Relaxed structures from a DFT study of the intrinsic stacking fault on (111) in a random diamond-cubic Si0.5Ge0.5 alloy

They can include metastable forms and reference structures, such as a clean host or a free molecule. Learned potentials proposed many of the starting structures, and made any amorphous part.

The alloy (72 Ge and 72 Si atoms), relaxed in r2SCAN:
144
Lattice="11.7766 -6.7992 0 0 13.5985 0 1.9628 1.1332 19.2703" pbc="T T T"
Ge 7.831 -2.275 0.367
Si 11.802 -2.268 0.369
Si 3.964 -2.236 0.398
Ge 5.859 1.111 0.365
Si 9.834 1.127 0.376
Si 1.98 1.157 0.397
Si 3.886 4.52 0.398
Ge 7.867 4.549 0.372
Ge 11.76 4.534 0.399
Ge 1.948 7.901 0.367
Ge 9.8 7.93 0.409
Si 5.914 7.95 0.404
Ge 7.845 -2.263 2.817
Ge 11.748 -2.305 2.778
Ge 5.895 1.109 2.81
Ge 9.788 1.108 2.777
Si 1.93 1.154 2.766
Si 3.938 4.548 2.756
Ge 7.857 4.548 2.817
Si 11.758 4.573 2.795
Ge 1.966 7.935 2.796
Si 5.915 7.909 2.765
Si 9.845 7.912 2.813
Si 3.962 11.369 2.767
Si 5.858 5.68 3.546
Ge 3.979 9.093 3.548
Si 11.768 -4.57 3.607
Si 5.875 -1.153 3.63
Si 9.813 -1.147 3.629
Ge 3.888 2.291 3.565
Si 7.849 2.266 3.572
Ge 11.76 2.312 3.584
Ge 1.976 5.635 3.623
Si 9.84 5.69 3.585
Ge 7.871 9.016 3.628
Ge 1.971 12.481 3.585
Si 11.766 -4.527 6.007
Si 5.916 -1.172 6.008
Si 9.829 -1.182 6.017
Ge 7.857 2.247 5.974
Ge 3.862 2.276 6.025
Ge 11.779 2.299 6.036
Si 1.938 5.618 6.039
Ge 5.836 5.666 5.97
Ge 9.853 5.716 6.003
Ge 3.946 9.077 6.006
Si 1.949 12.494 6.019
Si 7.896 9.075 6.051
Si 7.87 -2.278 6.808
Si 11.773 -2.291 6.817
Si 1.901 1.126 6.79
Ge 5.872 1.098 6.788
Ge 9.817 1.085 6.849
Si 3.881 4.546 6.82
Ge 7.85 4.542 6.8
Si 11.807 4.57 6.818
Ge 1.975 7.888 6.824
Si 9.835 7.981 6.836
Ge 3.92 11.37 6.844
Ge 5.933 7.95 6.865
Si 7.869 -2.311 9.2
Si 11.786 -2.253 9.21
Ge 1.941 1.13 9.206
Ge 5.905 1.114 9.237
Ge 11.75 4.527 9.235
Ge 3.922 4.595 9.235
Si 9.794 7.944 9.225
Si 9.827 1.124 9.263
Ge 7.846 4.577 9.258
Ge 1.967 7.925 9.29
Si 5.898 7.944 9.287
Si 3.934 11.284 9.259
Ge 5.906 -1.196 10.029
Ge 9.809 -1.148 10.046
Ge 3.924 2.287 10.039
Si 11.748 2.251 10.02
Si 9.812 5.718 10.02
Si 7.857 9.059 10.005
Ge 11.74 -4.501 10.065
Ge 7.882 2.267 10.093
Si 1.922 5.647 10.063
Si 5.89 5.711 10.053
Si 3.957 9.062 10.061
Ge 1.994 12.438 10.071
Ge 11.765 2.23 12.413
Si 1.912 5.632 12.426
Ge 9.804 5.688 12.419
Si 3.933 9.061 12.422
Ge 7.869 9.05 12.414
Si 11.805 -4.487 12.472
Ge 5.9 -1.112 12.47
Si 9.804 -1.11 12.458
Si 7.818 2.243 12.498
Ge 3.908 2.279 12.481
Ge 5.906 5.636 12.454
Si 1.999 12.486 12.463
Si 3.918 0.006 13.239
Si 11.765 -0.038 13.206
Ge 3.875 6.788 13.213
Ge 11.812 6.833 13.233
Ge 1.982 10.206 13.214
Ge 9.834 -3.37 13.28
Si 7.872 0.009 13.258
Si 1.946 3.426 13.274
Si 5.891 3.368 13.285
Ge 9.784 3.384 13.265
Si 7.855 6.804 13.25
Ge 5.879 10.179 13.273
Ge 3.931 0.049 15.635
Ge 11.737 -0.033 15.61
Si 1.95 3.414 15.648
Si 7.869 6.799 15.603
Si 9.804 -3.366 15.685
Ge 7.835 0.004 15.671
Si 5.853 3.382 15.652
Si 9.802 3.377 15.66
Ge 3.926 6.746 15.661
Ge 11.797 6.829 15.677
Ge 1.981 10.183 15.656
Si 5.94 10.203 15.667
Si 11.771 -2.295 16.428
Si 9.808 1.147 16.418
Si 1.973 1.184 16.435
Ge 7.829 4.534 16.41
Ge 5.929 7.929 16.427
Si 7.859 -2.275 16.479
Si 5.882 1.167 16.474
Si 3.916 4.482 16.469
Ge 11.756 4.516 16.48
Ge 1.945 7.894 16.487
Ge 9.784 7.966 16.467
Ge 3.979 11.342 16.453
Ge 11.807 -2.252 18.825
Si 5.853 1.127 18.846
Ge 1.992 1.165 18.831
Ge 9.839 1.152 18.809
Si 7.826 -2.28 18.853
Si 3.926 4.528 18.853
Si 11.782 4.499 18.876
Ge 7.81 4.552 18.858
Si 1.937 7.905 18.881
Ge 5.933 7.907 18.873
Si 9.793 7.959 18.868
Ge 3.968 11.349 18.89

The alloy (72 Ge and 72 Si atoms), relaxed in r2SCAN:
144
Lattice="11.7766 -6.7992 0 0 13.5985 0 -1.9628 1.1332 19.2698" pbc="T T T"
Ge 7.825 -2.276 0.366
Si 3.966 -2.24 0.397
Ge 5.862 1.11 0.361
Si 9.829 1.13 0.378
Si 1.981 1.155 0.4
Si 0.024 4.534 0.365
Si 3.887 4.522 0.405
Ge 7.865 4.548 0.369
Ge 1.951 7.903 0.364
Ge 9.795 7.928 0.412
Si 5.91 7.95 0.403
Ge -0.018 11.333 0.404
Ge 7.836 -2.261 2.815
Si 3.966 -2.234 2.766
Si 1.934 1.149 2.769
Ge 5.9 1.106 2.805
Ge 9.781 1.113 2.78
Ge -0.03 4.499 2.771
Ge 7.857 4.546 2.812
Si 3.944 4.553 2.766
Ge 1.972 7.938 2.792
Si 5.912 7.911 2.764
Si 9.838 7.91 2.817
Si -0.018 11.369 2.802
Ge 1.978 -1.127 3.584
Si 5.87 -1.149 3.64
Si 9.804 -1.147 3.615
Si -0.01 2.231 3.591
Ge 3.898 2.289 3.553
Si 7.841 2.271 3.587
Ge 1.975 5.641 3.618
Si 5.869 5.687 3.554
Si 9.836 5.682 3.589
Ge 7.862 9.021 3.63
Ge -0.014 9.104 3.579
Ge 3.981 9.093 3.566
Si 2.004 -1.15 6.016
Si 5.897 -1.176 6.026
Si 9.801 -1.183 5.998
Si -0.042 2.281 5.981
Ge 3.907 2.261 6.002
Ge 7.848 2.284 5.997
Si 1.92 5.639 6.029
Ge 5.898 5.709 5.982
Ge 9.806 5.705 6.007
Ge 0.008 9.057 6.026
Ge 3.977 9.084 6.035
Si 7.854 -4.52 6.056
Si 9.804 -5.617 6.789
Si 7.854 -2.275 6.816
Si 3.944 -2.243 6.835
Ge 1.907 1.119 6.788
Ge 5.881 1.093 6.842
Ge 9.811 1.079 6.826
Si -0.023 4.521 6.779
Ge 3.899 4.554 6.822
Si 7.848 4.551 6.8
Ge 1.985 7.894 6.856
Si 5.938 7.959 6.852
Ge 0.033 11.35 6.853
Ge 9.807 -5.66 9.203
Si 7.861 -2.246 9.209
Ge 1.971 1.118 9.239
Ge 7.818 4.522 9.221
Ge -0.006 4.586 9.211
Si 5.871 7.938 9.235
Si 3.942 11.293 9.217
Si 5.902 1.127 9.258
Ge 9.813 1.122 9.291
Ge 3.922 4.579 9.275
Si 1.972 7.938 9.282
Si 0.014 11.281 9.264
Ge 5.885 -1.142 10.05
Si 7.821 2.251 10.02
Si 5.89 5.714 10.029
Si 3.93 9.056 10.002
Ge 1.979 12.408 10.038
Ge 7.82 -4.499 10.058
Si 9.777 -1.156 10.059
Ge 0 2.293 10.053
Ge 3.955 2.264 10.092
Ge 9.843 5.639 10.054
Si 1.957 5.707 10.051
Si 0.03 9.056 10.058
Si 9.767 -1.17 12.424
Ge 7.841 2.23 12.413
Ge 5.882 5.686 12.425
Ge 3.944 9.048 12.411
Si 0.008 9.058 12.419
Si 7.883 -4.486 12.468
Ge 1.974 -1.109 12.476
Si 5.882 -1.107 12.46
Si 3.893 2.242 12.498
Ge -0.017 2.284 12.491
Ge 1.976 5.633 12.453
Si 9.85 5.688 12.451
Si -0.009 0.008 13.239
Si 7.845 -0.038 13.205
Ge 9.837 3.408 13.209
Ge -0.05 6.788 13.217
Si 3.93 6.801 13.247
Ge 7.891 6.835 13.232
Ge 5.912 -3.37 13.275
Si 9.798 -3.373 13.279
Si 3.948 0.009 13.26
Si 1.969 3.368 13.289
Ge 5.861 3.382 13.267
Ge 1.954 10.179 13.27
Ge 7.816 -0.034 15.609
Ge 0.005 0.05 15.635
Si 3.944 6.798 15.6
Si 5.88 -3.366 15.681
Si 9.802 -3.385 15.653
Ge 3.911 0.004 15.671
Si 1.929 3.382 15.655
Si 5.877 3.376 15.661
Ge 9.833 3.385 15.652
Ge 0 6.746 15.664
Ge 7.873 6.83 15.676
Si 2.014 10.202 15.665
Si 9.823 -5.615 16.44
Si 7.843 -2.295 16.43
Si 5.884 1.145 16.415
Ge 3.903 4.534 16.411
Ge 2.003 7.928 16.426
Ge 9.795 1.098 16.488
Si 1.955 1.167 16.474
Si -0.01 4.482 16.473
Ge 7.831 4.516 16.478
Ge 5.856 7.965 16.464
Ge 0.052 11.343 16.452
Si 3.933 11.322 16.474
Ge 9.84 -5.635 18.836
Ge 7.876 -2.252 18.828
Si 1.927 1.124 18.847
Ge 5.913 1.151 18.806
Si 3.898 11.316 18.847
Si 9.785 1.11 18.883
Si 0.001 4.528 18.858
Si 7.854 4.5 18.874
Ge 3.881 4.552 18.859
Ge 2.006 7.906 18.87
Si 5.863 7.958 18.866
Ge 0.04 11.351 18.889

The alloy (72 Ge and 72 Si atoms), relaxed in r2SCAN:
144
Lattice="11.7766 -6.7992 0 0 13.5985 0 0 -2.2664 19.269" pbc="T T T"
Ge 9.797 -5.674 0.41
Ge 7.83 -2.279 0.369
Si 3.963 -2.241 0.4
Ge 5.861 1.115 0.362
Si 9.83 1.131 0.374
Si 1.98 1.155 0.391
Si 0.025 4.531 0.374
Si 3.889 4.52 0.404
Ge 7.866 4.548 0.371
Ge 11.756 4.533 0.404
Ge 1.948 7.902 0.368
Si 5.913 7.945 0.406
Si 9.84 -5.693 2.814
Ge 7.844 -2.263 2.818
Ge 11.75 -2.303 2.784
Si 3.959 -2.232 2.77
Ge 5.898 1.118 2.806
Ge 9.784 1.118 2.774
Si 1.93 1.153 2.755
Si 3.946 4.549 2.765
Ge 7.858 4.548 2.814
Si 11.753 4.572 2.802
Ge 1.969 7.936 2.796
Si 5.916 7.902 2.768
Ge 7.869 -4.585 3.63
Si 11.766 -4.577 3.593
Ge 1.967 -1.114 3.578
Si 5.874 -1.143 3.613
Si 9.809 -1.136 3.616
Ge 3.886 2.289 3.56
Si 7.847 2.275 3.588
Ge 11.761 2.308 3.589
Ge 1.984 5.637 3.62
Si 5.869 5.676 3.565
Si 9.832 5.684 3.6
Ge 3.983 9.087 3.557
Si 11.756 -4.563 5.986
Si 1.931 -1.11 6.011
Si 5.889 -1.144 5.983
Si 9.814 -1.115 5.997
Ge 3.865 2.249 6.015
Ge 7.876 2.28 6.001
Ge 11.76 2.284 6.044
Si 1.958 5.646 6.029
Ge 5.91 5.68 5.998
Ge 9.821 5.689 6.024
Ge 3.978 9.054 6.02
Si 7.874 -4.556 6.054
Si 9.824 -5.636 6.835
Ge 7.852 -2.265 6.819
Ge 11.768 -2.287 6.796
Ge 3.916 -2.224 6.794
Si 1.898 1.12 6.799
Ge 5.88 1.105 6.801
Si 9.813 1.107 6.809
Si 7.865 4.539 6.836
Ge 1.974 7.895 6.843
Si 5.946 7.937 6.845
Si 0.017 11.358 6.806
Ge 3.906 4.544 6.87
Si 9.829 -5.64 9.22
Ge 3.943 -2.272 9.244
Si 7.864 -2.263 9.247
Ge 9.78 1.112 9.229
Ge 1.948 1.189 9.223
Si 7.827 4.538 9.223
Ge 11.772 4.538 9.215
Si 5.913 7.886 9.221
Ge 11.775 -2.273 9.274
Ge 5.882 1.17 9.259
Si 3.931 4.546 9.291
Si 1.977 7.871 9.258
Ge 7.849 -4.535 10.046
Si 9.784 -1.154 10.025
Si 3.92 2.307 10.041
Si 7.847 2.312 10.018
Si 5.893 5.654 10.009
Ge 3.943 9.008 10.022
Si 11.739 -4.546 10.066
Ge 1.966 -1.107 10.059
Ge 5.923 -1.133 10.102
Si 1.988 5.655 10.067
Ge 9.778 5.7 10.052
Ge 0.031 9.033 10.053
Si 11.73 -4.562 12.429
Ge 9.804 -1.172 12.417
Ge 3.941 2.234 12.446
Ge 7.842 2.287 12.417
Ge 5.906 5.649 12.416
Si 1.967 5.658 12.426
Si 0.036 9.085 12.449
Si 7.844 -4.502 12.458
Si 5.859 -1.157 12.505
Ge 1.947 -1.116 12.494
Si 9.843 5.714 12.464
Ge 3.936 9.091 12.465
Si 9.806 -3.436 13.212
Ge 1.916 3.389 13.218
Si 5.892 3.402 13.246
Ge 9.851 3.435 13.224
Ge 0.02 6.809 13.213
Si 1.953 10.206 13.237
Si 11.758 -6.769 13.274
Si 5.909 -3.39 13.259
Si 3.932 -0.029 13.289
Ge 7.825 -0.014 13.267
Ge 3.915 6.783 13.269
Ge 7.873 6.834 13.275
Si 11.764 -6.783 15.649
Ge 9.776 -3.433 15.615
Si 5.906 3.399 15.599
Ge 1.968 10.248 15.633
Ge 5.872 -3.397 15.671
Si 3.892 -0.016 15.655
Si 7.84 -0.022 15.661
Ge 1.964 3.347 15.664
Ge 9.835 3.43 15.669
Ge 0.018 6.785 15.655
Si 3.976 6.804 15.666
Si 7.842 6.835 15.682
Si 9.807 -5.696 16.432
Si 7.845 -2.255 16.418
Ge 5.867 1.134 16.41
Ge 3.967 4.528 16.427
Si 0.009 11.382 16.433
Ge 11.759 -2.305 16.49
Si 3.919 -2.234 16.473
Si 1.953 1.083 16.471
Ge 9.793 1.117 16.477
Ge 7.82 4.565 16.46
Ge 2.014 7.942 16.453
Si 5.896 7.921 16.479
Ge 9.843 -5.656 18.83
Si 3.891 -2.277 18.846
Ge 7.875 -2.25 18.809
Ge 0.026 11.36 18.83
Si 11.749 -2.294 18.884
Si 1.964 1.129 18.855
Si 9.817 1.1 18.872
Ge 5.847 1.154 18.855
Ge 3.969 4.505 18.873
Si 7.828 4.556 18.863
Ge 2.001 7.949 18.891
Si 5.862 7.913 18.854

The alloy (72 Ge and 72 Si atoms), relaxed in r2SCAN:
144
Lattice="11.7766 -6.7992 0 0 13.5985 0 -1.9628 1.1332 19.2696" pbc="T T T"
Ge 7.828 -2.277 0.372
Si 3.963 -2.237 0.4
Ge 5.861 1.109 0.375
Si 9.831 1.127 0.379
Si 1.979 1.158 0.399
Si 0.026 4.534 0.372
Si 3.89 4.522 0.402
Ge 7.864 4.545 0.377
Ge 1.949 7.904 0.376
Ge 9.796 7.928 0.427
Si 5.911 7.952 0.408
Ge -0.023 11.333 0.405
Ge 7.841 -2.267 2.822
Si 3.959 -2.23 2.769
Ge 5.896 1.107 2.822
Ge 9.784 1.11 2.78
Si 1.929 1.152 2.766
Ge -0.025 4.497 2.78
Ge 7.854 4.543 2.82
Si 3.944 4.553 2.761
Ge 1.968 7.941 2.806
Si 5.912 7.913 2.769
Si 9.839 7.91 2.834
Si -0.028 11.372 2.802
Si 5.874 -1.156 3.632
Ge 1.966 -1.121 3.576
Si 9.81 -1.149 3.615
Si -0.006 2.232 3.603
Ge 3.889 2.292 3.553
Si 7.848 2.266 3.588
Ge 1.982 5.64 3.617
Si 5.868 5.686 3.553
Si 9.827 5.681 3.6
Ge 7.864 9.017 3.639
Ge -0.02 9.11 3.582
Ge 3.979 9.098 3.561
Si 7.861 -4.528 6.049
Si 5.89 -1.182 5.992
Si 9.814 -1.196 5.975
Si 1.935 -1.104 5.988
Si -0.009 2.272 5.981
Ge 3.882 2.287 5.988
Ge 7.885 2.254 5.979
Si 1.959 5.629 6.011
Ge 5.914 5.712 5.961
Ge 9.821 5.691 6.005
Ge -0.025 9.074 6.015
Ge 3.96 9.099 6.009
Si 5.93 -3.394 6.833
Si 9.819 -3.417 6.785
Ge 7.861 -0.059 6.805
Si 0.021 0.038 6.76
Ge 3.927 -0.029 6.768
Si 1.916 3.406 6.78
Ge 5.892 3.413 6.789
Si 9.812 3.416 6.81
Ge -0.014 6.749 6.794
Ge 3.897 6.79 6.829
Si 7.859 6.841 6.828
Ge 1.958 10.244 6.832
Si 9.785 -3.359 9.178
Ge -0.011 0.013 9.173
Ge 3.938 -0.011 9.221
Si 7.878 -0.017 9.232
Ge 1.959 3.449 9.193
Ge 5.924 3.42 9.247
Ge 9.828 3.362 9.223
Si 3.931 6.807 9.248
Si 7.812 6.808 9.211
Si 1.973 10.156 9.249
Si 5.868 10.184 9.216
Ge 0.007 6.786 9.267
Ge 7.846 -4.52 10.03
Si 9.794 -1.15 10.035
Si 7.866 2.217 10.003
Ge -0.042 2.315 10.016
Si 2.005 5.689 10.035
Si 5.884 5.705 10.006
Ge 9.771 5.678 10.033
Si 0.036 9.064 10.042
Si 3.935 9.056 9.994
Ge 1.955 12.426 10.031
Ge 5.923 -1.16 10.056
Ge 3.917 2.277 10.076
Si 9.769 -1.169 12.423
Ge 7.851 2.216 12.414
Ge 5.883 5.685 12.424
Si 9.843 5.691 12.449
Ge 3.942 9.048 12.419
Si 0.007 9.059 12.42
Si 7.887 -4.489 12.463
Ge 1.96 -1.101 12.482
Si 5.883 -1.107 12.476
Si 3.886 2.245 12.498
Ge -0.022 2.286 12.477
Ge 1.991 5.631 12.455
Si -0.021 0.014 13.244
Si 7.849 -0.044 13.224
Ge 9.837 3.411 13.216
Ge -0.044 6.786 13.218
Ge 7.887 6.835 13.243
Ge 5.915 -3.373 13.282
Si 9.797 -3.372 13.279
Si 3.943 0.012 13.262
Si 1.963 3.367 13.292
Ge 5.863 3.376 13.261
Si 3.934 6.801 13.261
Ge 1.95 10.184 13.276
Ge 7.818 -0.036 15.624
Ge 0 0.053 15.641
Si 3.946 6.797 15.612
Si 5.882 -3.369 15.689
Si 9.802 -3.385 15.653
Ge 3.909 0.005 15.673
Si 1.927 3.381 15.657
Si 5.878 3.372 15.658
Ge 9.834 3.386 15.658
Ge 0.004 6.745 15.665
Ge 7.871 6.83 15.686
Si 2.013 10.205 15.671
Si 9.821 -5.614 16.445
Si 7.846 -2.299 16.438
Si 5.884 1.144 16.421
Ge 3.905 4.529 16.412
Ge 2.005 7.929 16.432
Ge 9.801 1.097 16.492
Si 1.956 1.167 16.479
Si -0.009 4.482 16.475
Ge 7.83 4.513 16.48
Ge 5.858 7.964 16.477
Ge 0.053 11.344 16.458
Si 3.935 11.322 16.478
Ge 9.838 -5.635 18.841
Ge 7.88 -2.256 18.837
Ge 5.913 1.149 18.812
Si 1.928 1.125 18.852
Si 9.79 1.108 18.886
Si 0.002 4.529 18.858
Ge 3.885 4.548 18.86
Si 7.853 4.497 18.876
Ge 2.006 7.908 18.876
Si 5.866 7.957 18.879
Ge 0.039 11.35 18.896
Si 3.9 11.317 18.852

The alloy (72 Ge and 72 Si atoms), relaxed in r2SCAN:
144
Lattice="11.7766 -6.7992 0 0 13.5985 0 0 -2.2664 19.2684" pbc="T T T"
Ge 9.797 -5.671 0.424
Ge 7.829 -2.279 0.375
Si 3.963 -2.238 0.403
Ge 5.86 1.111 0.377
Si 9.831 1.124 0.382
Si 1.979 1.156 0.395
Si 0.027 4.532 0.373
Si 3.89 4.522 0.4
Ge 7.866 4.546 0.377
Ge 11.754 4.534 0.405
Ge 1.949 7.901 0.381
Si 5.912 7.951 0.409
Si 9.842 -5.69 2.831
Ge 7.843 -2.269 2.824
Ge 11.753 -2.305 2.782
Si 3.959 -2.232 2.772
Ge 5.895 1.108 2.823
Ge 9.784 1.105 2.783
Si 1.929 1.152 2.76
Ge 7.857 4.543 2.822
Si 3.946 4.551 2.76
Si 11.75 4.573 2.801
Ge 1.969 7.935 2.812
Si 5.915 7.91 2.77
Ge 7.867 -4.583 3.638
Si 11.773 -4.569 3.601
Si 5.874 -1.154 3.629
Si 9.81 -1.153 3.621
Ge 1.966 -1.116 3.574
Ge 3.885 2.292 3.555
Si 7.848 2.264 3.586
Ge 11.756 2.311 3.583
Ge 1.984 5.632 3.622
Si 5.869 5.684 3.553
Si 9.829 5.683 3.6
Ge 3.981 9.095 3.563
Si 7.867 -4.531 6.048
Si 11.772 -4.529 5.98
Si 5.892 -1.178 5.987
Si 9.814 -1.201 5.983
Si 1.933 -1.095 5.985
Ge 3.876 2.287 5.991
Ge 7.883 2.255 5.976
Ge 11.749 2.279 6.016
Si 1.962 5.618 6.016
Ge 5.913 5.711 5.96
Ge 9.821 5.695 6.005
Ge 3.963 9.097 6.012
Si 5.937 -3.389 6.821
Si 9.828 -3.427 6.794
Ge 7.86 -0.057 6.809
Ge 11.768 -0.05 6.781
Si 0.02 0.042 6.769
Ge 3.928 -0.03 6.771
Si 1.912 3.398 6.807
Ge 5.89 3.41 6.783
Si 9.805 3.422 6.809
Ge 3.896 6.785 6.834
Si 7.857 6.839 6.827
Ge 1.959 10.254 6.814
Ge 11.757 -6.75 9.187
Si 5.904 -3.391 9.198
Si 9.826 -3.393 9.192
Ge 3.946 0.018 9.226
Si 7.882 -0.015 9.238
Ge 1.955 3.398 9.237
Ge 5.891 3.4 9.241
Ge 9.782 3.392 9.22
Ge 0.018 6.755 9.245
Si 7.804 6.804 9.21
Si 1.972 10.209 9.221
Si 3.927 6.771 9.252
Ge 7.852 -4.526 10.023
Si 11.742 -4.501 10.04
Si 9.803 -1.164 9.994
Ge 1.953 -1.137 10.034
Si 7.846 2.22 10.01
Si 3.928 2.267 10.03
Si 5.886 5.685 10.009
Ge 0.029 9.076 10.043
Ge 3.94 9.066 9.994
Ge 5.925 -1.151 10.068
Si 2.002 5.663 10.054
Ge 9.766 5.7 10.051
Si 11.727 -4.555 12.424
Ge 9.808 -1.181 12.409
Ge 7.842 2.266 12.425
Si 1.971 5.657 12.428
Ge 5.904 5.651 12.427
Si 7.844 -4.499 12.454
Si 5.858 -1.161 12.494
Ge 1.943 -1.118 12.49
Ge 3.942 2.231 12.451
Si 9.84 5.713 12.474
Si 0.037 9.09 12.457
Ge 3.933 9.103 12.459
Si 9.805 -3.439 13.22
Ge 1.916 3.388 13.227
Ge 9.847 3.431 13.235
Ge 0.02 6.808 13.216
Si 11.758 -6.766 13.272
Si 5.909 -3.389 13.261
Si 3.932 -0.035 13.287
Ge 7.826 -0.031 13.276
Si 5.894 3.397 13.251
Ge 3.913 6.791 13.273
Ge 7.872 6.837 13.284
Si 1.952 10.208 13.25
Si 11.764 -6.781 15.648
Ge 9.776 -3.434 15.623
Si 5.907 3.398 15.605
Ge 1.968 10.249 15.645
Ge 5.872 -3.396 15.673
Si 3.893 -0.019 15.655
Si 7.84 -0.029 15.668
Ge 1.966 3.347 15.671
Ge 9.832 3.429 15.679
Ge 0.017 6.786 15.658
Si 3.975 6.811 15.668
Si 7.842 6.837 15.689
Si 9.808 -5.695 16.437
Si 7.844 -2.256 16.427
Ge 5.867 1.132 16.413
Ge 3.968 4.534 16.428
Si 0.007 11.386 16.437
Ge 11.76 -2.302 16.493
Si 3.92 -2.232 16.479
Si 1.955 1.082 16.472
Ge 9.792 1.115 16.482
Ge 7.819 4.568 16.47
Ge 2.013 7.944 16.461
Si 5.895 7.926 16.482
Ge 9.843 -5.654 18.835
Ge 7.873 -2.251 18.817
Ge 0.024 11.365 18.834
Si 3.891 -2.273 18.851
Si 11.751 -2.292 18.887
Si 1.965 1.13 18.855
Si 9.816 1.097 18.878
Ge 5.847 1.15 18.86
Ge 3.969 4.511 18.874
Si 7.829 4.559 18.874
Ge 2 7.949 18.899
Si 5.862 7.918 18.855

The alloy (72 Ge and 72 Si atoms), relaxed in r2SCAN:
144
Lattice="11.7766 -6.7992 0 0 13.5985 0 1.9628 1.1332 19.2701" pbc="T T T"
Ge 7.829 -2.277 0.371
Si 11.805 -2.268 0.374
Si 3.964 -2.237 0.404
Ge 5.861 1.11 0.376
Si 9.832 1.125 0.382
Si 1.979 1.157 0.397
Si 3.891 4.522 0.4
Ge 7.866 4.546 0.377
Ge 11.755 4.533 0.401
Ge 1.949 7.903 0.377
Ge 9.798 7.929 0.422
Si 5.912 7.953 0.409
Ge 7.844 -2.267 2.82
Ge 11.756 -2.305 2.784
Ge 5.897 1.107 2.824
Ge 9.788 1.108 2.784
Si 1.93 1.151 2.765
Ge 7.857 4.547 2.821
Si 3.948 4.552 2.758
Si 11.751 4.574 2.797
Ge 1.969 7.94 2.806
Si 5.914 7.914 2.769
Si 9.842 7.91 2.828
Si 3.96 11.368 2.773
Si 11.771 -4.571 3.605
Si 5.875 -1.158 3.632
Si 9.812 -1.153 3.618
Ge 3.888 2.292 3.554
Si 7.85 2.267 3.583
Ge 11.759 2.314 3.584
Ge 1.988 5.639 3.616
Si 5.867 5.689 3.551
Si 9.832 5.684 3.597
Ge 7.866 9.016 3.635
Ge 3.979 9.095 3.563
Ge 1.964 12.478 3.577
Si 11.766 -4.533 5.985
Si 5.891 -1.186 5.992
Si 9.812 -1.202 5.979
Ge 3.878 2.289 5.991
Ge 7.885 2.258 5.971
Ge 11.754 2.28 6.018
Si 1.963 5.629 6.009
Ge 5.911 5.716 5.958
Ge 9.826 5.693 6.002
Ge 3.961 9.092 6.011
Si 7.865 9.066 6.044
Si 1.93 12.494 5.989
Si 9.82 -3.425 6.796
Ge 7.86 -0.053 6.796
Ge 11.765 -0.05 6.776
Ge 3.923 -0.032 6.761
Si 1.908 3.408 6.78
Ge 5.894 3.416 6.776
Si 9.807 3.42 6.808
Si 7.86 6.836 6.82
Si 11.799 6.836 6.781
Ge 1.965 10.247 6.837
Si 5.932 10.196 6.83
Ge 3.897 6.788 6.851
Si 9.769 -3.412 9.193
Ge 3.929 -0.017 9.211
Si 7.856 -0.014 9.215
Ge 11.803 0.006 9.237
Ge 9.838 3.415 9.22
Ge 1.931 3.452 9.194
Ge 5.901 3.45 9.228
Si 7.838 6.808 9.205
Ge 11.746 6.796 9.204
Si 5.897 10.15 9.214
Si 3.937 6.806 9.28
Si 1.994 10.164 9.256
Ge 5.924 -1.176 10.014
Ge 9.791 -1.154 10.047
Ge 3.912 2.287 10.026
Si 11.814 2.281 10.001
Si 5.903 5.713 10.022
Si 9.767 5.687 9.997
Si 7.847 9.048 9.979
Si 3.948 9.056 10.026
Ge 11.73 -4.499 10.061
Ge 7.854 2.234 10.068
Si 1.995 5.692 10.057
Ge 1.954 12.426 10.063
Ge 11.778 2.231 12.412
Si 1.926 5.641 12.435
Ge 5.915 5.64 12.447
Ge 9.798 5.682 12.415
Ge 7.866 9.045 12.408
Si 3.935 9.061 12.413
Si 11.802 -4.486 12.482
Ge 5.896 -1.107 12.471
Si 9.8 -1.108 12.47
Si 7.817 2.236 12.493
Ge 3.906 2.282 12.484
Si 1.993 12.485 12.471
Si 3.913 0.009 13.245
Si 11.77 -0.037 13.21
Ge 3.887 6.794 13.228
Ge 11.806 6.832 13.24
Ge 1.99 10.206 13.229
Ge 9.83 -3.37 13.287
Si 7.868 0.009 13.269
Si 1.947 3.431 13.277
Si 5.893 3.369 13.282
Ge 9.786 3.378 13.261
Si 7.858 6.803 13.259
Ge 5.878 10.181 13.271
Ge 3.93 0.05 15.641
Ge 11.739 -0.033 15.615
Si 7.87 6.798 15.611
Si 9.801 -3.367 15.693
Ge 7.833 0.005 15.679
Si 1.95 3.416 15.651
Si 5.854 3.382 15.651
Si 9.801 3.373 15.658
Ge 3.932 6.749 15.673
Ge 11.793 6.827 15.684
Ge 1.984 10.182 15.668
Si 5.938 10.204 15.668
Si 11.769 -2.296 16.433
Si 9.807 1.145 16.422
Si 1.969 1.184 16.438
Ge 7.829 4.53 16.412
Ge 5.931 7.931 16.435
Si 7.855 -2.275 16.483
Si 5.879 1.169 16.479
Si 3.916 4.482 16.472
Ge 11.753 4.511 16.482
Ge 1.946 7.892 16.496
Ge 9.781 7.964 16.477
Ge 3.979 11.342 16.46
Ge 11.805 -2.254 18.833
Ge 9.837 1.15 18.814
Ge 1.986 1.164 18.835
Si 7.823 -2.281 18.855
Si 5.852 1.126 18.853
Si 3.928 4.528 18.856
Ge 7.81 4.548 18.86
Si 11.778 4.496 18.878
Si 1.937 7.904 18.889
Ge 5.932 7.91 18.879
Si 9.79 7.957 18.878
Ge 3.965 11.349 18.897
